Relaxed surfaces of CeCrN2 (Pnma)

Miller indices refer to the conventional cell with roughly a = 5.4 Å, b = 3.2 Å, c = 10.6 Å. A slab's termination, or an adsorbate's site, needn't be the most stable one. Unless it was free, the lattice is the bulk crystal's, which may come from another functional.

A (103) slab (32 Ce, 32 Cr and 64 N atoms), relaxed in PBEsol:
128
Lattice="6.4744 0 0 -0.0647 19.3843 0 0 0 26.7861" pbc="T T F"
N 2.416 5.669 7.945
N 5.653 5.669 7.945
Cr 0.796 17.683 8.24
Cr 4.033 17.683 8.24
N 2.412 18.562 8.152
N 5.649 18.562 8.152
Ce 2.38 11.375 8.533
Ce 5.618 11.375 8.533
N 2.396 9.07 8.641
N 5.633 9.07 8.641
Cr 2.409 7.163 8.741
Cr 5.646 7.163 8.741
N 0.767 13.221 8.701
N 4.004 13.221 8.701
Ce 0.861 1.009 8.986
Ce 4.098 1.009 8.986
Ce 2.382 14.883 8.959
Ce 5.619 14.883 8.959
N 2.475 2.731 9.211
N 5.712 2.731 9.211
Ce 0.817 4.549 9.259
Ce 4.054 4.549 9.259
N 0.787 6.929 9.707
N 4.024 6.929 9.707
Cr 0.777 8.915 9.702
Cr 4.014 8.915 9.702
N 0.786 16.711 9.765
N 4.023 16.711 9.765
N 0.761 10.943 10.107
N 3.998 10.943 10.107
Cr 2.414 17.902 10.174
Cr 5.652 17.902 10.174
N 2.473 0.472 10.665
N 5.71 0.472 10.665
Cr 0.713 12.857 10.757
Cr 3.951 12.857 10.757
N 2.373 14.007 11.137
N 5.61 14.007 11.137
Cr 2.517 2.502 11.201
Cr 5.754 2.502 11.201
N 2.384 4.463 11.346
N 5.621 4.463 11.346
Ce 2.393 6.844 11.535
Ce 5.63 6.844 11.535
N 0.772 8.712 11.702
N 4.009 8.712 11.702
Ce 2.393 10.421 11.924
Ce 5.63 10.421 11.924
Ce 0.809 15.794 11.922
Ce 4.046 15.794 11.922
N 2.428 17.564 12.167
N 5.665 17.564 12.167
N 0.865 2.367 12.394
N 4.102 2.367 12.394
Ce 0.797 19.352 12.405
Ce 4.034 19.352 12.405
Cr 0.732 4.33 12.605
Cr 3.969 4.33 12.605
N 0.832 12.203 12.659
N 4.069 12.203 12.659
Cr 2.487 13.336 13.044
Cr 5.724 13.336 13.044
N 0.772 6.348 13.158
N 4.009 6.348 13.158
N 2.444 15.282 13.628
N 5.681 15.282 13.628
Cr 0.728 8.295 13.742
Cr 3.966 8.295 13.742
N 2.384 9.428 14.127
N 5.621 9.428 14.127
Cr 2.483 17.301 14.181
Cr 5.721 17.301 14.181
Ce 2.419 2.279 14.381
Ce 5.656 2.279 14.381
N 2.351 19.263 14.392
N 5.588 19.263 14.392
N 0.787 4.067 14.619
N 4.025 4.067 14.619
Ce 2.407 5.837 14.864
Ce 5.644 5.837 14.864
Ce 0.822 11.21 14.862
Ce 4.06 11.21 14.862
N 2.444 12.919 15.084
N 5.681 12.919 15.084
Ce 0.823 14.787 15.251
Ce 4.06 14.787 15.251
N 0.831 17.168 15.44
N 4.069 17.168 15.44
N 0.843 7.624 15.649
N 4.08 7.624 15.649
Cr 0.699 19.129 15.585
Cr 3.936 19.129 15.585
Cr 2.502 8.774 16.029
Cr 5.739 8.774 16.029
N 0.807 1.775 16.122
N 4.044 1.775 16.122
Cr 0.801 3.729 16.612
Cr 4.038 3.729 16.612
N 2.455 10.688 16.679
N 5.692 10.688 16.679
N 2.429 4.92 17.021
N 5.667 4.92 17.021
Cr 2.439 12.715 17.084
Cr 5.676 12.715 17.084
N 2.429 14.702 17.079
N 5.666 14.702 17.079
Ce 2.398 17.082 17.527
Ce 5.636 17.082 17.527
N 0.741 18.9 17.575
N 3.978 18.9 17.575
Ce 2.419 1.237 17.8
Ce 5.656 1.237 17.8
Ce 0.834 6.748 17.827
Ce 4.071 6.748 17.827
Cr 0.807 14.468 18.045
Cr 4.044 14.468 18.045
N 2.449 8.409 18.085
N 5.686 8.409 18.085
N 0.82 12.56 18.145
N 4.057 12.56 18.145
Ce 0.835 10.256 18.253
Ce 4.072 10.256 18.253
Cr 2.42 3.948 18.546
Cr 5.657 3.948 18.546
N 0.804 3.069 18.634
N 4.041 3.069 18.634
N 0.8 15.962 18.841
N 4.037 15.962 18.841

A (103) slab (32 Ce, 32 Cr and 64 N atoms), relaxed in PBEsol:
128
Lattice="6.4744 0 0 -0.0647 19.3843 0 0 0 27.9115" pbc="T T F"
N 0.801 5.878 7.997
N 4.038 5.878 7.997
Cr 0.809 7.3 8.827
Cr 4.046 7.3 8.827
N 2.428 8.383 8.794
N 5.666 8.383 8.794
Ce 2.394 1.192 9.125
Ce 5.631 1.192 9.125
Cr 2.348 16.48 9.183
Cr 5.585 16.48 9.183
N 2.338 18.268 9.204
N 5.576 18.268 9.204
N 0.791 2.96 9.315
N 4.028 2.96 9.315
Ce 2.41 4.687 9.422
Ce 5.648 4.687 9.422
Ce 0.814 10.107 9.514
Ce 4.051 10.107 9.514
N 2.427 11.898 9.758
N 5.664 11.898 9.758
N 0.73 16.016 10.049
N 3.968 16.016 10.049
Ce 0.781 13.561 10.064
Ce 4.018 13.561 10.064
Cr 0.721 18.063 10.253
Cr 3.959 18.063 10.253
N 0.815 6.511 10.466
N 4.052 6.511 10.466
N 0.778 0.703 10.696
N 4.015 0.703 10.696
Cr 2.436 7.652 10.711
Cr 5.673 7.652 10.711
N 2.431 9.6 11.229
N 5.669 9.6 11.229
Cr 0.73 2.631 11.351
Cr 3.967 2.631 11.351
N 2.395 3.771 11.714
N 5.632 3.771 11.714
Cr 2.474 11.569 11.777
Cr 5.711 11.569 11.777
N 2.349 13.574 11.932
N 5.586 13.574 11.932
Ce 2.341 15.982 12.024
Ce 5.578 15.982 12.024
N 0.729 17.81 12.23
N 3.966 17.81 12.23
Ce 2.41 0.167 12.482
Ce 5.647 0.167 12.482
Ce 0.836 5.519 12.524
Ce 4.073 5.519 12.524
N 2.452 7.3 12.745
N 5.689 7.3 12.745
Ce 0.819 9.081 12.969
Ce 4.056 9.081 12.969
N 0.817 11.48 12.978
N 4.054 11.48 12.978
N 0.855 1.956 13.242
N 4.092 1.956 13.242
Cr 0.688 13.467 13.168
Cr 3.925 13.467 13.168
Cr 2.517 3.093 13.64
Cr 5.754 3.093 13.64
N 0.722 15.485 13.661
N 3.959 15.485 13.661
N 2.472 5.023 14.251
N 5.71 5.023 14.251
Cr 0.677 17.414 14.272
Cr 3.914 17.414 14.272
Cr 2.506 7.041 14.744
Cr 5.743 7.041 14.744
N 2.339 18.552 14.67
N 5.576 18.552 14.67
N 2.377 9.028 14.934
N 5.614 9.028 14.934
Ce 2.375 11.427 14.943
Ce 5.612 11.427 14.943
N 0.742 13.207 15.166
N 3.98 13.207 15.166
Ce 0.849 0.956 15.429
Ce 4.086 0.956 15.429
Ce 2.358 14.988 15.388
Ce 5.595 14.988 15.388
N 2.465 2.698 15.682
N 5.703 2.698 15.682
Ce 0.853 4.526 15.887
Ce 4.09 4.526 15.887
N 0.845 6.933 15.98
N 4.082 6.933 15.98
Cr 0.72 8.939 16.134
Cr 3.957 8.939 16.134
N 0.799 16.736 16.197
N 4.036 16.736 16.197
Cr 2.464 17.876 16.561
Cr 5.701 17.876 16.561
N 0.763 10.907 16.683
N 4 10.907 16.683
N 2.481 0.42 17.215
N 5.718 0.42 17.215
Cr 0.758 12.856 17.201
Cr 3.995 12.856 17.201
N 2.379 13.997 17.446
N 5.616 13.997 17.445
Cr 2.473 2.445 17.658
Cr 5.71 2.445 17.658
Ce 2.413 6.946 17.847
Ce 5.65 6.946 17.847
N 2.464 4.491 17.863
N 5.701 4.491 17.863
N 0.767 8.609 18.154
N 4.004 8.609 18.154
Ce 2.38 10.4 18.398
Ce 5.617 10.4 18.398
Ce 0.784 15.821 18.489
Ce 4.021 15.821 18.489
N 2.403 17.548 18.597
N 5.64 17.548 18.597
N 0.856 2.239 18.708
N 4.093 2.239 18.708
Cr 0.846 4.028 18.728
Cr 4.084 4.028 18.728
Ce 0.8 19.315 18.787
Ce 4.037 19.315 18.787
N 0.766 12.125 19.117
N 4.003 12.125 19.117
Cr 2.385 13.208 19.084
Cr 5.623 13.208 19.084
N 2.393 14.629 19.915
N 5.63 14.629 19.915

A (001) slab (16 Ce, 16 Cr and 32 N atoms, net moment 10 μB), relaxed in PBEsol:
64
Lattice="6.4744 0 0 -0.0431 10.8624 0 0 0 25.7849" pbc="T T F"
N 4.869 0.087 7.599
N 1.628 5.529 7.598
N 4.85 5.133 7.886
N 1.612 10.578 7.888
Cr 0.101 5.165 8.475
Cr 3.141 5.164 8.47
Cr 3.324 10.596 8.475
Cr 6.366 10.597 8.478
Ce 1.662 2.291 8.563
Ce 4.862 2.477 8.561
Ce 4.832 7.722 8.558
Ce 1.62 7.903 8.554
N 0.077 3.716 9.699
N 3.195 3.713 9.711
N 3.29 9.141 9.705
N 6.405 9.153 9.703
N 3.279 1.111 9.789
N 6.461 1.112 9.775
N 0.017 6.547 9.77
N 3.206 6.54 9.78
Ce 4.845 5.145 10.942
Ce 1.59 10.58 10.943
Ce 1.617 5.16 11.005
Ce 4.826 10.584 11.013
Cr 0.044 2.475 11.267
Cr 3.291 2.482 11.303
Cr 0.028 7.918 11.271
Cr 3.253 7.903 11.288
N 1.621 1.749 12.241
N 4.839 7.188 12.239
N 4.883 1.771 12.267
N 1.62 7.2 12.261
N 6.406 4.047 12.53
N 3.153 9.481 12.536
N 3.194 4.07 12.556
N 6.407 9.493 12.557
Cr 1.524 3.337 13.495
Cr 4.771 3.344 13.53
Cr 1.519 8.778 13.509
Cr 4.745 8.763 13.526
Ce 3.199 0.659 13.793
Ce 6.421 6.097 13.784
Ce 6.445 0.674 13.855
Ce 3.182 6.101 13.854
N 1.537 4.708 15.008
N 4.828 4.707 15.022
N 1.567 10.141 15.017
N 4.755 10.134 15.027
N 1.621 2.105 15.086
N 4.739 2.102 15.097
N 1.482 7.54 15.092
N 4.842 7.528 15.094
Ce 6.427 3.341 16.236
Ce 3.154 3.528 16.234
Ce 3.152 8.777 16.243
Ce 6.414 8.96 16.239
Cr 1.675 0.654 16.327
Cr 4.715 0.654 16.322
Cr 1.448 6.085 16.323
Cr 4.881 6.084 16.319
N 6.44 0.686 16.911
N 3.161 6.104 16.909
N 3.187 0.29 17.2
N 6.421 5.731 17.198

A (102) slab (24 Ce, 24 Cr and 48 N atoms), relaxed in PBEsol with the first 42 atoms held:
96
Lattice="6.4744 0 0 -0.0431 15.1083 0 0 0 27.4726" pbc="T T F"
Ce 2.365 12.554 11.565
Ce 5.602 12.554 11.565
N 0.854 2.921 11.747
N 4.091 2.921 11.747
Cr 2.518 4.132 11.931
Cr 5.755 4.132 11.931
N 2.373 10.185 12.029
N 5.61 10.185 12.029
N 2.472 6.126 12.133
N 5.709 6.126 12.133
Cr 2.507 8.175 12.206
Cr 5.745 8.175 12.206
Cr 0.708 10.327 13.245
Cr 3.945 10.327 13.245
N 0.744 12.376 13.318
N 3.981 12.376 13.318
N 0.843 8.317 13.422
N 4.08 8.317 13.422
Cr 0.697 14.37 13.52
Cr 3.935 14.37 13.52
N 2.405 0.472 13.703
N 5.642 0.472 13.703
Ce 0.851 5.948 13.886
Ce 4.088 5.948 13.886
N 2.483 4.136 13.981
N 5.72 4.136 13.981
Ce 0.862 2.378 14.1
Ce 4.099 2.378 14.1
Ce 2.375 12.219 15.126
Ce 5.612 12.219 15.126
N 0.754 10.461 15.245
N 3.992 10.461 15.245
Ce 2.386 8.649 15.34
Ce 5.623 8.649 15.34
N 0.832 14.125 15.522
N 4.069 14.125 15.522
Cr 2.54 0.227 15.706
Cr 5.777 0.227 15.706
N 2.394 6.28 15.804
N 5.631 6.28 15.804
N 2.494 2.221 15.908
N 5.731 2.221 15.908
Ce 2.445 1.476 7.939
Ce 5.682 1.476 7.939
N 2.39 14.373 8.375
N 5.627 14.373 8.375
Cr 2.389 12.587 8.668
Cr 5.626 12.587 8.668
Cr 0.77 14.333 9.438
Cr 4.007 14.333 9.438
N 0.827 1.409 9.455
N 4.064 1.409 9.455
N 0.768 12.273 9.605
N 4.006 12.273 9.605
N 2.464 4.399 9.818
N 5.701 4.399 9.818
Cr 0.844 3.358 9.988
Cr 4.081 3.358 9.988
N 2.466 8.106 10.174
N 5.703 8.106 10.174
Ce 0.817 9.806 10.168
Ce 4.054 9.806 10.168
Ce 0.855 6.269 10.299
Ce 4.093 6.269 10.299
Ce 2.437 1.028 11.387
Ce 5.675 1.028 11.387
N 0.766 14.399 11.419
N 4.003 14.399 11.419
Cr 2.452 4.284 15.975
Cr 5.689 4.284 15.975
Cr 0.79 6.029 16.94
Cr 4.027 6.029 16.94
N 0.83 4.232 16.982
N 4.067 4.232 16.982
N 0.778 8.692 17.122
N 4.015 8.692 17.122
Cr 0.776 10.587 17.298
Cr 4.013 10.587 17.298
N 2.398 11.726 17.338
N 5.635 11.726 17.338
Ce 0.868 2.037 17.593
Ce 4.105 2.037 17.593
N 2.473 0.285 17.758
N 5.71 0.285 17.758
Ce 0.804 13.662 17.998
Ce 4.041 13.662 17.998
N 0.782 6.545 18.549
N 4.019 6.545 18.549
Ce 2.399 8.231 18.778
Ce 5.637 8.231 18.778
Cr 2.404 11.198 19.087
Cr 5.641 11.198 19.087
N 0.785 10.131 19.296
N 4.022 10.131 19.296
N 2.411 12.752 19.635
N 5.648 12.752 19.635

A (110) slab (32 Ce, 32 Cr and 64 N atoms), relaxed in PBEsol:
128
Lattice="10.5009 0 0 0 12.6235 0 0 0 28.254" pbc="T T F"
N 9.241 6.298 8.082
N 9.242 12.61 8.083
N 7.33 3.866 8.256
N 7.33 10.178 8.256
Ce 8.057 1.911 8.678
Ce 8.057 8.222 8.678
Cr 8.289 5.183 8.962
Cr 8.289 11.495 8.962
N 4.567 2.1 9.369
N 4.567 8.412 9.368
Ce 0.519 0.17 9.544
N 6.877 6.24 9.53
Ce 0.519 6.482 9.544
N 6.877 12.551 9.53
Ce 5.709 4.158 9.902
Ce 5.709 10.469 9.902
Cr 0.012 3.516 10.141
Cr 0.012 9.828 10.141
Cr 5.494 1.037 10.29
N 1.647 4.488 10.285
Cr 5.494 7.349 10.29
N 1.647 10.8 10.284
N 9.345 4.914 10.521
N 9.345 11.226 10.52
N 9.628 1.921 10.617
N 9.627 8.233 10.617
N 6.859 2.287 10.836
N 6.859 8.599 10.836
Ce 2.817 2.549 10.912
Ce 2.817 8.861 10.912
Cr 3.05 5.622 11.298
Cr 3.05 11.934 11.298
Cr 8.413 3.337 11.521
Cr 8.413 9.649 11.521
Ce 8.07 0.261 11.621
N 1.558 0.593 11.631
Ce 8.07 6.573 11.621
N 1.558 6.905 11.631
N 4.397 0.746 11.834
N 4.397 7.058 11.834
N 4.144 4.197 11.963
N 4.144 10.509 11.963
N 6.883 4.545 12.206
N 6.883 10.857 12.206
Cr 0.149 1.854 12.339
Cr 0.149 8.166 12.339
Ce 0.418 4.953 12.491
Ce 0.418 11.265 12.491
Cr 5.296 5.607 12.811
Cr 5.296 11.918 12.811
Ce 5.713 2.563 12.916
Ce 5.713 8.875 12.916
N 1.664 2.892 13.071
N 1.664 9.203 13.071
N 9.329 3.113 13.283
N 9.328 9.425 13.283
N 9.659 0.398 13.513
N 9.659 6.71 13.513
N 6.821 0.545 13.61
N 6.821 6.856 13.61
Cr 3.105 4.134 13.704
Cr 3.105 10.445 13.704
Ce 2.757 0.946 13.796
Ce 2.757 7.258 13.796
Ce 8.007 4.84 14.308
Ce 8.007 11.152 14.308
Cr 8.355 1.653 14.4
Cr 8.355 7.965 14.4
N 1.571 5.242 14.494
N 1.571 11.553 14.494
N 4.409 5.388 14.591
N 4.409 11.7 14.591
N 4.078 2.673 14.821
N 4.078 8.985 14.821
N 6.915 2.895 15.033
N 6.915 9.207 15.033
Ce 0.462 3.224 15.188
Ce 0.462 9.535 15.188
Cr 0.045 0.18 15.293
Cr 0.045 6.491 15.293
Ce 5.668 0.833 15.613
Ce 5.668 7.145 15.613
Cr 5.399 3.933 15.765
Cr 5.399 10.244 15.765
N 1.632 1.241 15.898
N 1.632 7.553 15.898
N 9.395 1.59 16.141
N 9.395 7.901 16.141
N 9.648 5.04 16.27
N 9.648 11.352 16.27
N 6.808 5.193 16.473
Ce 2.819 5.525 16.483
N 6.809 11.505 16.473
Ce 2.819 11.837 16.483
Cr 3.162 2.449 16.583
Cr 3.162 8.761 16.583
Cr 8.3 0.164 16.806
Cr 8.3 6.476 16.805
Ce 8.068 3.237 17.192
Ce 8.068 9.549 17.192
N 1.608 3.5 17.268
N 1.608 9.812 17.268
N 4.377 3.866 17.487
N 4.377 10.177 17.487
N 4.095 0.873 17.583
N 4.094 7.184 17.583
N 6.898 1.298 17.82
Cr 0.244 4.749 17.814
N 6.897 7.61 17.819
Cr 0.244 11.061 17.814
Cr 5.263 2.271 17.963
Cr 5.262 8.582 17.963
Ce 0.458 1.629 18.202
Ce 0.458 7.94 18.202
Ce 5.769 5.616 18.56
N 1.627 5.859 18.574
Ce 5.769 11.928 18.56
N 1.627 12.17 18.574
N 9.818 3.687 18.736
N 9.818 9.998 18.735
Cr 3.038 0.603 19.142
Cr 3.038 6.915 19.142
Ce 2.807 3.876 19.426
Ce 2.807 10.187 19.425
N 2.08 1.92 19.848
N 2.08 8.232 19.848
N 3.991 5.8 20.021
N 3.991 12.111 20.021
